Relaxed structures: Fm-3m LaS(100) on R-3m HgIn(11-20)

3 cells of LaS(100) on 2 of HgIn(11-20), with [001] along [2-201]; the film is strained by +4.3% and +2.2% in the plane and −1.1% along its normal. The learned potential PET-MAD placed the film on the substrate, for up to three pairs of terminations. DFT then relaxed up to 6 Å on each side of the interface, with the rest of the substrate held and the rest of the film rigid, and the same atoms of each slab alone.

The interface (14 Hg, 14 In, 12 La and 12 S atoms), relaxed in r2SCAN+rVV10:
52
Lattice="2.0195 5.7083 0 -7.6127 5.7083 0 0 0 35.84" pbc="T T F"
Hg -0.002 0.009 6.731
Hg -2.799 5.718 6.731
In -3.8 2.861 6.891
In -6.596 8.569 6.891
Hg -1.392 2.863 8.601
In -5.203 5.717 8.639
In -0.387 5.717 8.639
Hg -4.189 8.571 8.601
Hg 0.001 0.002 10.421
In -3.801 2.854 10.426
Hg -2.796 5.71 10.421
In -6.598 8.562 10.426
Hg -1.398 2.854 12.182
In -5.205 5.708 12.182
In -0.389 5.708 12.182
Hg -4.195 8.562 12.182
In -6.899 6.129 14.63
Hg -5.891 8.979 14.62
In -2.849 8.293 14.722
In -1.069 4.327 14.813
Hg -3.817 5.426 14.754
Hg -0.085 7.201 14.855
In -0.072 2.49 17.23
In -5.81 4.465 17.153
In -1.923 6.335 17.288
Hg -4.793 7.303 17.287
Hg 0.963 5.368 17.404
Hg -2.954 3.484 17.467
La -2.008 1.581 20.036
La -3.886 5.385 20.007
La -5.726 9.184 19.985
S -0.99 4.427 20.409
S -6.737 6.338 20.386
S -2.882 8.24 20.398
S -2.006 1.581 23.071
S -3.875 5.386 23.06
S -5.734 9.192 23.055
La -0.998 4.436 23.208
La -6.747 6.339 23.206
La -2.86 8.24 23.208
La -2.007 1.579 26.087
S -1.002 4.434 26.075
La -3.872 5.384 26.087
S -6.75 6.337 26.075
S -2.866 8.24 26.075
La -5.736 9.19 26.087
La -1.002 4.43 28.84
La -6.75 6.333 28.84
La -2.866 8.236 28.84
S -2.011 1.578 29.078
S -3.875 5.383 29.078
S -5.739 9.189 29.078

The slab of R-3m HgIn(11-20) alone (14 Hg and 14 In atoms), relaxed in r2SCAN+rVV10:
28
Lattice="2.0195 5.7083 0 -7.6127 5.7083 0 0 0 25.6" pbc="T T F"
Hg -0.002 0.009 7.241
Hg -2.799 5.718 7.241
In -3.8 2.861 7.402
In -6.596 8.569 7.402
Hg -1.392 2.863 9.111
In -5.203 5.717 9.149
In -0.387 5.717 9.149
Hg -4.189 8.571 9.111
Hg 0.001 0.002 10.931
In -3.801 2.854 10.936
Hg -2.796 5.71 10.931
In -6.598 8.562 10.936
Hg -1.398 2.854 12.692
In -5.205 5.708 12.692
In -0.389 5.708 12.692
Hg -4.195 8.562 12.692
In -6.925 6.061 15.139
Hg -3.756 5.425 15.249
In -2.805 8.318 15.242
Hg -5.877 8.913 15.194
In -1.029 4.252 15.344
Hg -0.079 7.148 15.386
Hg -4.904 7.142 17.813
In -3.866 10.007 17.789
In -0.201 2.41 17.958
In -1.999 6.122 17.955
Hg 0.911 5.242 18.165
Hg -3.065 3.299 18.336

The strained slab of Fm-3m LaS(100) alone (12 La and 12 S atoms), relaxed in r2SCAN+rVV10:
24
Lattice="2.0195 5.7083 0 -7.6127 5.7083 0 0 0 22.4" pbc="T T F"
S -1.007 4.435 6.731
S -6.756 6.338 6.732
S -2.873 8.24 6.731
La -2.019 1.581 6.969
La -3.881 5.386 6.969
La -5.746 9.191 6.968
La -1.008 4.436 9.73
La -6.755 6.338 9.73
La -2.871 8.241 9.73
S -2.017 1.581 9.755
S -3.882 5.387 9.755
S -5.746 9.192 9.755
S -1.01 4.435 12.642
S -6.758 6.338 12.642
S -2.874 8.241 12.642
La -2.015 1.58 12.653
La -3.88 5.385 12.653
La -5.744 9.191 12.653
La -1.009 4.431 15.407
La -6.758 6.334 15.407
La -2.874 8.237 15.407
S -2.018 1.579 15.644
S -3.883 5.384 15.644
S -5.747 9.19 15.644
